Relaxed structures: amorphous SiO2/HfO2 with an oxide layer of 75% Ga and 25% Po

Each slab has the added oxide between SiO2 below and HfO2 above. Learned potentials melted, quenched and relaxed it. DFT then relaxed only its middle, for up to 12 steps.

A slab (Ga6Hf24O109Po2Si24), relaxed in r2SCAN:
165
Lattice="10.5 0 0 0 10.5 0 0 0 30" pbc="T T F"
O 4.485 0.013 5.346
O 4.401 7.62 5.408
O 4.502 2.638 5.892
Si 3.951 9.093 5.944
O 2.312 8.982 5.986
O 3.802 5.15 6.088
Si 5.057 1.201 6.343
O 6.688 1.162 6.508
O 2.048 3.235 6.72
Si 3.596 3.694 6.736
Si 4.222 6.594 6.689
O 0.42 6.954 7.122
Si 1.615 8.083 7.195
O 10.227 4.294 7.345
O 8.996 0.065 7.394
O 5.656 6.439 7.431
O 4.698 9.013 7.408
O 8.428 6.353 7.621
O 2.917 7.122 7.604
Si 7.608 0.792 7.824
Si 0.862 3.185 7.82
O 4.47 0.941 7.86
Si 9.959 5.845 7.861
O 0.477 1.61 8.003
O 0.916 9.347 7.996
Si 10.395 0.1 8.257
O 4.059 3.789 8.284
Si 6.963 6.134 8.323
O 6.933 4.547 8.614
Si 5.059 10.08 8.556
O 8.03 2.126 8.695
O 6.671 10.283 8.723
O 1.39 3.783 9.247
O 9.877 5.878 9.511
Si 7.277 3.272 9.589
Si 3.008 3.924 9.576
O 7.262 6.903 9.721
O 10.181 0.078 9.884
O 3.202 5.439 10.106
O 2.85 8.155 10.11
O 4.535 10.242 10.092
O 6.064 2.526 10.318
O 9.494 8.192 10.348
Si 8.775 6.735 10.416
O 3.271 2.672 10.537
Po 2.41 10.11 10.489
O 8.303 3.726 10.767
Si 2.947 6.758 11.003
Ga 4.716 1.745 11.13
Si 10.001 9.483 11.11
O 1.594 6.656 11.839
O 0.993 9.444 11.804
O 8.508 6.256 11.909
O 4.276 6.886 11.9
O 3.329 0.602 12.111
Si 8.595 3.299 12.299
O 9.043 9.747 12.346
O 8.944 1.726 12.401
O 9.992 4.015 12.772
O 4.618 2.44 13.039
O 6.727 0.29 13.056
Si 8.317 0.453 13.163
O 7.217 3.428 13.206
O 1.889 2.631 13.305
Si 3.148 1.632 13.431
Si 4.769 7.169 13.397
Ga 1.018 6.803 13.491
O 4.992 8.778 13.51
Ga 8.084 6.814 13.588
O 6.208 6.439 13.662
Si 0.686 3.645 13.838
O 9.87 7.3 13.973
Si 5.884 3.015 14.058
O 1.461 5.068 14.19
O 7.891 8.518 14.411
O 3.695 6.645 14.487
O 3.276 0.755 14.75
O 8.741 0.349 14.758
O 5.302 4.272 14.839
Po 6.211 9.638 14.884
O 1.451 7.994 15.025
O 0.678 0.017 15.112
O 6.029 1.774 15.11
O 10.444 2.971 15.071
Hf 9.816 8.974 15.242
O 8.091 5.718 15.346
Ga 6.123 5.788 15.521
Hf 2.391 9.755 15.825
Hf 2.347 6.064 15.947
O 6.086 7.66 16.104
O 4.304 9.196 16.138
Hf 9.943 1.515 16.322
O 0.33 5.673 16.423
Si 9.218 6.006 16.529
Ga 5.45 2.02 16.797
O 9.264 7.631 16.797
O 4.641 6.017 16.894
Si 4.645 7.796 16.984
O 8.333 2.135 17.217
O 2.753 7.659 17.221
O 10.01 9.939 17.238
O 3.734 2.705 17.323
O 6.155 3.647 17.277
O 2.441 4.868 17.526
O 2.227 0.048 17.67
O 0.664 2.361 17.663
O 8.969 4.968 17.751
O 5.038 0.704 18.025
O 7.316 9.86 18.165
Hf 0.54 4.346 18.273
Hf 4.473 4.384 18.258
Hf 7.758 3.447 18.61
O 4.774 8.114 18.576
Hf 8.726 8.651 18.639
O 7.516 7.071 18.698
Hf 3.246 1.44 18.825
Ga 0.677 10.428 18.782
Hf 2.506 7.382 19.313
O 6.268 4.798 19.422
O 0.756 6.196 19.459
Hf 6.174 0.021 19.638
O 9.579 3.375 19.635
O 6.756 2.052 19.729
O 3.857 5.744 19.704
O 1.232 8.865 19.708
Hf 5.933 6.839 19.765
O 9.582 10.324 19.775
O 1.67 3.777 19.886
O 4.208 3.06 20.004
O 1.593 1.124 20.154
O 4.173 0.466 20.425
O 6.675 8.739 20.578
O 9.327 7.863 20.659
O 3.588 8.003 20.909
Hf 0.329 2.706 21.074
Hf 3.094 4.416 21.281
Hf 5.801 2.649 21.504
Hf 0.036 6.289 21.493
Hf 10.406 9.629 21.537
O 6.483 6.399 21.64
O 6.605 0.621 21.677
O 2.06 5.992 21.822
Hf 2.964 0.9 22.057
O 10.153 4.325 22.104
Hf 7.826 7.944 22.139
O 10.112 1.157 22.2
O 2.211 2.829 22.23
O 4.845 4.452 22.331
O 7.633 3.032 22.395
O 1.678 9.956 22.361
O 0.592 7.867 22.609
Hf 2.683 8.024 22.612
O 8.889 6.366 22.845
O 8.768 9.623 22.756
O 4.68 1.643 22.881
Hf 8.402 1.281 23.315
O 3.8 9.757 23.313
Hf 5.72 10.208 23.294
Hf 5.487 6.166 23.354
Hf 8.526 4.408 23.53
O 6.285 8.236 23.465
O 3.733 6.897 23.857
O 6.872 5.167 24.328
O 9.124 2.753 24.434
O 6.96 0.589 24.485

A slab (Ga6Hf24O109Po2Si24), relaxed in r2SCAN:
165
Lattice="10.5 0 0 0 10.5 0 0 0 29" pbc="T T F"
O 0.985 2.749 5.338
O 1.237 5.369 5.465
O 4.037 5.784 5.536
O 2.121 0.061 5.712
O 10.129 0.573 5.713
O 2.299 7.861 5.69
O 9.185 4.072 5.921
Si 1.067 1.28 6.047
Si 0.334 4.105 6.035
O 6.572 4.59 6.024
Si 2.515 6.272 6.013
O 8.583 8.67 6.017
O 7.373 2.01 6.1
O 6.233 7.219 6.084
Si 5.492 5.781 6.35
Si 7.741 3.559 6.551
Si 1.964 9.177 6.587
Si 9.562 9.841 6.625
O 6.373 9.893 6.557
Si 7.108 8.425 6.716
Si 7.122 0.737 7.115
O 0.416 9.106 7.137
O 8.574 0.166 7.642
O 1.441 1.63 7.616
O 0.587 4.054 7.636
O 2.531 6.176 7.63
O 5.068 5.57 7.91
O 2.905 9.26 7.913
O 7.752 3.458 8.207
O 3.155 3.699 8.181
O 7.347 8.009 8.276
O 6.284 1.317 8.371
Si 1.657 3.068 8.352
Si 3.575 5.255 8.465
Po 0.072 6.661 9.242
Si 7.146 2.433 9.346
Si 2.809 8.839 9.476
O 4.106 7.881 9.714
O 1.391 8.048 9.807
Si 7.775 8.217 9.829
O 1.428 3.163 9.935
O 8.675 9.525 9.852
O 3.058 5.318 10.02
O 8.334 1.634 10.118
O 8.825 6.991 10.186
O 2.69 10.228 10.283
O 6.38 3.429 10.365
O 0.522 5.457 10.701
O 0.142 0.327 10.834
Si 9.028 0.296 10.784
O 6.488 8.275 10.773
Si 1.874 4.473 10.862
O 5.532 5.936 11.018
Si 5.067 7.502 11.018
Si 1.623 0.089 11.487
Si 6.031 4.486 11.599
O 2.018 1.461 12.191
O 4.206 8.108 12.214
O 8.383 10.435 12.183
O 4.794 3.78 12.345
O 2.051 4.187 12.382
O 1.791 9.337 12.493
O 7.263 4.684 12.669
Si 3.001 8.546 13.254
O 9.285 7.199 13.736
Si 8.444 0.217 13.789
O 8.827 1.832 13.806
Po 1.366 2.525 13.82
Ga 7.756 6.223 13.823
O 2.362 7.21 13.828
Si 4.508 3.575 13.929
O 6.325 7.315 13.97
O 3.343 2.494 14.276
Ga 7.736 3.216 14.329
O 3.764 9.49 14.346
O 7.032 10.252 14.378
O 5.867 2.813 14.462
O 9.59 9.78 14.469
O 4.125 4.937 14.654
O 1.504 0.921 15.046
O 8.45 4.815 14.964
Si 9.511 8.219 14.989
Hf 5.844 8.806 15.156
O 1.081 4.819 15.352
Hf 2.734 6.091 15.368
Ga 3.2 0.478 15.549
O 5.036 0.598 15.663
O 0.349 7.794 15.842
O 4.262 7.448 15.922
O 8.073 8.062 15.869
O 7.507 2.386 16.046
Si 5.884 1.905 16.141
Ga 9.939 5.003 16.091
O 4.987 3.046 16.858
O 6.008 8.903 17.332
O 2.983 0.831 17.445
O 9.765 3.679 17.489
O 2.504 6.205 17.527
O 9.508 6.225 17.499
O 6.415 1.158 17.67
O 2.551 8.768 17.686
O 9.793 1.185 17.835
O 6.094 6.374 17.781
O 2.266 3.36 17.892
Hf 4.306 7.662 17.917
Hf 7.76 7.749 17.89
Hf 0.79 7.78 17.89
O 9.545 8.796 17.889
Hf 8.135 2.307 17.969
Ga 3.874 2.429 18.164
Ga 0.683 2.531 18.352
O 7.673 3.968 19.043
Hf 2.453 4.984 19.207
Hf 9.514 5.109 19.225
Hf 2.621 10.267 19.158
Hf 6.044 10.377 19.175
O 4.313 3.981 19.283
Hf 5.965 5.103 19.271
Hf 9.613 10.247 19.265
O 4.408 9.191 19.358
O 7.674 9.208 19.357
O 0.872 9.2 19.456
O 4.316 1.256 19.635
O 0.763 6.475 19.553
O 4.23 6.46 19.642
O 0.995 1.215 19.66
O 7.898 1.224 19.698
O 0.642 3.968 19.652
O 7.916 6.489 19.659
O 2.571 0.095 21.322
O 6.08 0.098 21.32
O 9.581 0.098 21.315
O 2.569 5.347 21.323
O 6.078 5.352 21.32
O 9.575 5.351 21.326
O 2.574 2.619 21.522
O 6.076 2.623 21.512
O 9.575 2.625 21.513
O 2.584 7.872 21.518
O 6.083 7.875 21.51
O 9.586 7.873 21.518
Hf 0.822 1.505 21.805
Hf 4.326 1.507 21.807
Hf 7.828 1.507 21.801
Hf 0.832 6.755 21.812
Hf 4.332 6.758 21.805
Hf 7.832 6.758 21.806
Hf 2.574 4.09 22.907
Hf 6.077 4.092 22.901
Hf 9.575 4.091 22.907
Hf 2.584 9.341 22.907
Hf 6.085 9.34 22.902
Hf 9.585 9.343 22.903
O 0.827 0.13 23.276
O 4.329 0.132 23.275
O 7.837 0.132 23.27
O 0.821 2.939 23.334
O 4.329 2.943 23.332
O 7.824 2.941 23.329
O 0.826 5.38 23.284
O 4.325 5.382 23.273
O 7.823 5.384 23.279
O 0.837 8.188 23.339
O 4.339 8.191 23.334
O 7.832 8.191 23.331

A slab (Ga6Hf24O109Po2Si24), relaxed in r2SCAN:
165
Lattice="10.5 0 0 0 10.5 0 0 0 29" pbc="T T F"
O 5.09 1.649 5.51
O 2.459 2.173 5.525
O 3.092 10.142 5.492
O 7.808 2.2 5.775
O 2.63 7.328 5.799
Si 3.602 1.123 5.995
O 6.095 4.151 6.036
O 10.441 2.784 6.09
Si 6.279 2.517 6.226
O 2.141 4.635 6.183
O 0.182 6.115 6.245
O 9.418 0.23 6.253
Si 3.26 8.761 6.342
Si 1.507 3.139 6.422
Si 9.194 1.832 6.551
Si 1.749 6.162 6.575
O 4.846 8.746 6.566
O 8.343 5.433 6.682
O 9.32 8.074 6.809
Si 6.777 5.261 7.027
O 6.265 6.781 6.982
O 7.219 9.412 7.105
Si 9.443 6.507 7.181
Si 8.832 9.543 7.206
Si 6.088 8.315 7.472
O 3.617 1.126 7.626
O 6.202 2.205 7.825
O 2.619 8.9 7.82
O 1.699 2.822 8.017
O 8.988 1.961 8.176
O 1.749 6.509 8.183
O 6.53 4.688 8.526
Si 3.077 2.262 8.653
O 9.324 9.931 8.704
O 4.138 3.494 8.753
O 9.465 6.393 8.813
Si 5.746 3.326 8.903
Si 2.61 7.685 8.895
O 5.972 8.357 9.105
O 3.969 6.852 9.208
Si 9.302 0.904 9.37
O 0.235 1.155 10.03
O 2.828 1.633 10.099
Si 4.975 7.706 10.164
O 1.977 8.174 10.313
Si 9.516 5.966 10.359
O 6.029 2.984 10.45
O 8.206 1.024 10.565
O 10.388 4.644 10.734
O 7.983 5.735 10.82
O 4.194 8.961 10.782
Si 1.526 1.213 10.95
O 10.053 7.236 11.219
O 5.572 6.676 11.252
Si 2.733 8.94 11.64
O 1.903 10.369 11.726
Si 6.87 6.005 11.934
Si 5.883 3.122 12.047
Si 7.882 0.792 12.118
O 1.297 2.379 12.09
Ga 0.471 4.219 12.377
O 7.592 9.721 12.41
O 6.656 1.772 12.617
O 4.381 3.067 12.616
O 6.518 4.535 12.563
Si 0.111 7.315 12.726
O 1.645 7.892 12.777
O 9.104 1.228 13.083
O 7.38 7.066 13.056
O 3.655 9.083 13.064
O 0.033 5.833 13.4
Si 7.989 8.515 13.446
O 2.057 4.338 13.473
O 9.611 8.338 13.547
Po 2.797 2.458 13.736
O 10.121 3.495 14.031
Si 9.676 1.968 14.395
Hf 3.07 7.95 14.497
O 0.571 1.21 14.764
O 7.331 8.977 14.871
O 4.768 7.104 15.008
Hf 0.791 4.746 15.303
O 1.707 6.585 15.304
Po 6.179 0.75 15.492
O 8.605 2.068 15.616
O 4.592 1.977 15.68
O 2.335 3.237 15.669
Ga 5.987 8.08 15.844
O 2.461 9.366 15.755
Ga 0.955 10.459 15.986
O 10.119 9.209 16.2
O 5.063 9.729 16.186
O 9.867 6.005 16.27
Ga 0.399 7.543 16.281
O 0.083 3.697 17.115
O 1.923 0.739 17.418
O 7.115 0.681 17.37
Hf 3.393 2.611 17.399
O 6.977 7.999 17.399
Hf 8.951 2.613 17.639
O 9.789 0.772 17.667
O 7.837 4.386 17.654
O 2.563 4.6 17.71
O 1.614 7.872 17.699
O 4.239 7.659 17.756
Ga 8.859 5.915 17.927
Hf 8.728 9.522 17.872
Hf 3.388 9.567 17.868
O 5.047 3.44 18.071
O 9.36 7.677 18.135
O 4.334 0.932 18.187
Ga 3.417 6.112 18.307
Hf 1.009 4.193 19.053
Hf 6.396 4.332 19.128
Hf 5.97 7.682 19.126
Hf 6.056 0.658 19.177
Hf 0.785 0.812 19.165
O 10.223 5.713 19.216
O 5.006 5.859 19.271
Hf 0.551 7.674 19.312
O 4.975 9.425 19.335
O 2.297 2.506 19.426
O 10.177 2.607 19.353
O 10.181 9.579 19.393
O 7.337 2.451 19.497
O 7.506 6.146 19.547
O 7.483 9.623 19.55
O 2.261 9.661 19.581
O 2.168 6.144 19.685
O 1.103 0.809 21.248
O 1.098 4.305 21.248
O 1.1 7.807 21.25
O 6.352 0.804 21.26
O 6.348 4.299 21.262
O 6.349 7.795 21.261
O 3.632 0.804 21.444
O 3.628 4.308 21.446
O 3.63 7.807 21.446
O 8.88 0.802 21.453
O 8.875 4.299 21.462
O 8.878 7.801 21.457
Hf 7.763 2.549 21.748
Hf 2.514 2.555 21.727
Hf 2.513 6.056 21.73
Hf 7.763 6.05 21.748
Hf 2.515 9.556 21.73
Hf 7.767 9.551 21.744
Hf 5.098 0.802 22.841
Hf 10.356 0.803 22.839
Hf 5.097 4.303 22.842
Hf 10.355 4.3 22.84
Hf 5.097 7.803 22.842
Hf 10.354 7.802 22.84
O 6.393 2.55 23.221
O 1.151 2.555 23.206
O 6.394 6.048 23.221
O 1.149 6.054 23.206
O 1.149 9.558 23.205
O 6.393 9.552 23.211
O 9.208 2.549 23.273
O 3.951 2.555 23.257
O 3.951 6.057 23.261
O 9.209 6.054 23.27
O 3.95 9.554 23.264
O 9.207 9.554 23.27

A slab (Ga6Hf24O109Po2Si24), relaxed in r2SCAN:
165
Lattice="10.5 0 0 0 10.5 0 0 0 29" pbc="T T F"
O 4.387 8.602 5.333
O 2.157 7.042 5.473
O 7.006 9.18 5.498
O 1.742 9.541 5.551
O 4.971 0.527 5.744
O 9.665 8.575 5.761
Si 2.89 8.423 5.909
Si 5.517 9.542 6.05
O 5.868 2.868 6.188
O 2.182 4.626 6.213
O 10.315 5.756 6.153
O 10.125 0.453 6.281
O 7.888 6.806 6.257
Si 8.16 8.385 6.332
O 8.047 4.34 6.357
Si 0.329 9.527 6.371
O 3.144 2.26 6.496
Si 1.388 6 6.45
Si 4.702 1.822 6.655
O 0.4 2.81 6.671
Si 8.85 5.644 6.822
Si 1.938 3.24 6.976
Si 7.188 3.207 7.08
O 8.286 2.009 7.235
Si 9.874 1.693 7.253
O 3.113 8.473 7.526
O 5.635 9.435 7.663
O 8.072 8.752 7.926
O 0.643 9.047 7.909
O 1.496 6.551 7.982
O 4.987 1.571 8.247
O 8.966 5.626 8.445
Si 1.843 8.073 8.45
O 6.578 3.609 8.549
O 1.97 3.516 8.561
O 10.328 1.296 8.738
Si 6.776 9.222 8.79
Si 5.447 2.721 9.308
O 7.216 0.098 9.494
O 4.177 3.566 9.801
O 6.157 8.257 9.942
O 2.255 1.528 10.044
Si 2.636 3.117 9.966
Si 9.198 5.339 10.04
O 2.275 8.269 9.956
Si 0.664 1.155 10.117
O 0.255 5.514 10.483
O 8.672 3.874 10.561
O 5.93 2.049 10.677
O 0.447 10.189 10.7
Si 6.851 0.761 10.92
O 8.382 6.445 10.895
O 0.074 2.24 11.153
O 2.115 3.866 11.297
O 8.208 1.313 11.542
Si 2.656 7.895 11.473
Si 5.74 8.601 11.479
Si 9.091 2.662 11.573
O 2.568 6.306 11.63
Si 1.347 5.244 11.666
O 4.19 8.318 11.816
O 6.073 10.149 11.784
O 9.331 8.665 11.945
Si 8.369 7.397 12.187
Si 0.208 9.517 12.153
O 6.762 7.737 12.427
O 1.524 8.562 12.418
O 9.075 3.076 13.113
O 0.668 5.324 13.129
O 2.888 1.351 13.152
O 0.104 0.053 13.36
O 8.773 6.781 13.625
O 5.744 1.605 13.773
Po 4.093 2.674 14.088
Ga 1.49 0.88 14.232
O 6.406 5.323 14.637
Si 9.395 2.899 14.674
Hf 10.286 5.952 14.804
O 7.283 9.505 14.795
O 0.41 2.315 14.978
Po 6.935 7.338 15.121
O 9.245 4.39 15.258
O 2.099 9.902 15.27
Hf 6.729 0.724 15.356
O 8.346 2.022 15.541
O 2.839 2.004 15.711
O 1.099 7.325 15.76
Ga 3.818 9.422 15.882
O 5.277 2.959 16.019
O 1.303 4.715 16.048
O 4.801 7.881 15.952
O 4.854 0.357 16.071
Ga 6.385 4.438 16.183
O 8.768 6.997 16.187
Ga 1.227 8.971 16.584
Hf 1.28 2.826 16.933
Ga 1.626 6.157 17.109
Ga 4.328 1.9 17.242
O 6.181 5.959 17.345
O 7.165 0.748 17.423
O 10.419 1.292 17.524
O 7.229 3.696 17.626
O 2.962 9.017 17.563
O 10.287 9.168 17.649
O 10.111 3.722 17.756
Hf 8.619 2.201 17.924
O 3.108 3.222 17.891
O 6.895 8.474 17.871
O 3.199 6.196 17.971
Hf 4.957 7.446 18.076
Hf 8.891 7.669 18.122
O 0.224 6.498 18.293
O 4.752 0.829 18.703
Hf 6.85 10.137 19.102
O 1.76 1.008 19.184
Hf 3.475 4.658 19.318
Hf 6.743 4.878 19.252
Hf 10.125 4.877 19.347
O 8.394 6.124 19.281
Hf 3.175 10.161 19.35
Hf 0.005 10.468 19.273
O 8.599 0.903 19.462
O 5.096 6.126 19.587
O 5.016 8.912 19.642
O 5.136 3.595 19.75
O 1.524 4.162 19.746
O 8.6 8.938 19.714
O 8.497 3.592 19.776
O 1.483 9.021 19.828
O 3.296 4.863 21.413
O 6.798 4.86 21.412
O 10.296 4.863 21.412
O 3.303 10.109 21.408
O 6.798 10.112 21.411
O 10.304 10.114 21.408
O 3.3 2.335 21.599
O 6.795 2.334 21.603
O 10.297 2.337 21.606
O 3.297 7.584 21.609
O 6.801 7.582 21.6
O 10.294 7.586 21.607
Hf 1.548 3.453 21.892
Hf 5.046 3.454 21.894
Hf 8.546 3.452 21.894
Hf 1.547 8.7 21.891
Hf 5.05 8.7 21.893
Hf 8.547 8.702 21.891
Hf 3.3 0.864 22.99
Hf 6.796 0.867 22.994
Hf 10.299 0.865 22.992
Hf 3.294 6.114 22.999
Hf 6.798 6.116 22.996
Hf 10.293 6.115 22.997
O 1.551 2.01 23.415
O 5.045 2.015 23.422
O 8.545 2.015 23.421
O 1.545 4.819 23.368
O 5.044 4.822 23.369
O 8.545 4.822 23.367
O 1.541 7.261 23.421
O 5.05 7.263 23.42
O 8.543 7.267 23.427
O 1.552 10.069 23.363
O 5.051 10.072 23.365
O 8.551 10.075 23.36

A slab (Ga6Hf24O109Po2Si24), relaxed in r2SCAN:
165
Lattice="10.5 0 0 0 10.5 0 0 0 29" pbc="T T F"
O 2.104 0.169 5.421
O 1.002 2.716 5.358
O 2.278 7.878 5.38
O 9.487 4.816 5.476
O 1.642 5.239 5.487
O 3.65 2.209 5.623
O 10.461 9.365 5.683
Si 0.465 4.179 5.9
Si 2.14 1.703 5.973
Si 1.547 9.244 5.962
O 7.857 9.764 6.029
O 6.905 5.936 6.123
O 4.192 6.049 6.065
Si 2.596 6.413 6.085
O 9.032 7.354 6.066
O 5.622 3.816 6.222
Si 8.516 5.862 6.337
O 6.033 1.217 6.395
Si 9.152 8.893 6.494
Si 4.952 2.414 6.571
Si 5.515 5.344 6.738
Si 6.982 0.121 7.097
O 0.287 3.91 7.49
O 2.01 1.713 7.609
O 2.138 6.531 7.64
O 1.738 9.137 7.565
O 8.753 5.523 7.901
O 6.092 9.52 7.927
O 8.085 0.843 8.081
O 4.447 2.524 8.121
O 9.304 9.105 8.13
O 5.449 5.414 8.374
O 3.814 0.083 8.489
Si 2.284 7.912 8.462
Si 9.769 4.477 8.591
Si 3.244 1.565 8.651
O 3.886 8.082 8.711
Si 4.805 9.402 8.898
O 8.716 3.384 9.179
Si 8.727 10.215 9.153
Si 5.329 4.853 9.819
O 1.641 7.871 9.941
O 9.924 0.396 9.996
O 6.2 3.511 10.006
O 3.779 4.503 9.998
O 0.093 4.869 9.958
O 2.983 1.988 10.211
O 7.765 9.519 10.306
O 5.21 9.667 10.444
Si 7.726 3.309 10.465
O 5.737 6.122 10.708
Si 3.278 3.384 11.022
O 7.975 1.814 11.059
Si 9.49 1.255 11.3
O 10.451 2.529 11.389
Si 0.407 4.077 11.353
Si 6.532 9.509 11.393
Si 2.087 7.985 11.507
O 1.965 4.027 11.623
O 7.977 4.407 11.605
O 3.581 7.372 11.756
O 2.229 9.6 11.863
Si 5.118 6.882 11.974
O 4.339 3.264 12.246
O 6.162 8.121 12.232
O 0.906 7.397 12.396
O 6.614 0.107 12.556
O 9.42 0.327 12.637
O 10.355 4.745 12.727
O 5.142 5.81 13.176
Po 3.202 0.124 13.285
Ga 8.55 4.332 13.305
Si 4.533 4.312 13.537
Ga 0.123 6.364 13.642
Ga 7.646 0.9 13.871
O 1.542 1.001 13.861
O 8.514 2.616 13.993
Ga -0.001 0.022 14.102
O 3.094 4.537 14.167
O 8.803 6.006 14.188
O 5.722 3.628 14.39
O 3.261 9.184 14.663
O 1.129 6.501 15.141
O 6.349 0.317 15.197
O 9.04 0.576 15.228
O 0.265 9.111 15.162
O 0.516 3.551 15.631
Po 5.997 8.911 15.612
Hf 2.162 4.853 15.936
Hf 9.412 2.61 15.99
O 8.023 4.083 16.014
O 7.953 8.325 15.981
Hf 8.053 6.102 16.137
Hf 1.924 8.271 16.055
Ga 5.947 3.993 16.157
O 3.33 6.859 16.492
O 3.983 3.981 16.623
O 6.118 5.886 16.675
Hf 9.301 9.846 17.106
O 10.309 1.149 17.298
O 2.511 9.779 17.374
O 6.265 2.876 17.555
O 5.573 8.62 17.575
O 1.325 5.263 17.686
O 9.117 5.905 17.659
O 0.485 8.406 17.659
O 4.635 1.011 17.768
O 7.717 0.142 17.951
Hf 4.604 6.617 18.164
Si 3.248 0.432 18.269
O 2.4 1.869 18.438
Hf 4.334 2.985 18.358
Ga 9.892 7.16 18.592
O 8.684 8.516 18.755
O 3.829 4.914 19.025
O 8.914 2.437 19.057
O 2.984 7.298 19.147
Hf 7.055 1.82 19.227
Hf 0.334 1.867 19.222
Hf 6.816 8.938 19.34
Hf 1.931 5.373 19.512
Hf 1.804 8.898 19.476
O 5.786 7.236 19.703
O 3.269 10.182 19.695
O 5.606 3.123 19.897
O 0.815 3.681 19.918
O 0.577 7.004 19.94
O 0.427 10.462 19.853
O 6.094 0.127 19.965
O 1.823 1.803 21.577
O 7.07 1.799 21.565
O 1.827 5.301 21.583
O 7.073 5.306 21.567
O 1.824 8.796 21.576
O 7.072 8.798 21.571
O 4.544 1.792 21.765
O 9.799 1.802 21.766
O 4.549 5.295 21.774
O 9.8 5.298 21.771
O 4.547 8.792 21.771
O 9.798 8.8 21.765
Hf 5.66 3.544 22.049
Hf 0.415 0.049 22.056
Hf 5.661 0.044 22.054
Hf 0.417 3.55 22.065
Hf 0.418 7.049 22.062
Hf 5.666 7.045 22.059
Hf 3.079 1.791 23.162
Hf 8.327 1.799 23.15
Hf 3.082 5.292 23.167
Hf 8.327 5.298 23.154
Hf 3.079 8.791 23.162
Hf 8.33 8.799 23.153
O 1.788 0.048 23.528
O 7.035 0.055 23.523
O 1.788 3.544 23.54
O 7.035 3.551 23.516
O 7.037 7.05 23.533
O 1.787 7.051 23.539
O 4.23 0.041 23.587
O 9.477 0.049 23.579
O 4.231 3.538 23.584
O 9.475 3.547 23.586
O 4.231 7.041 23.589
O 9.477 7.051 23.58
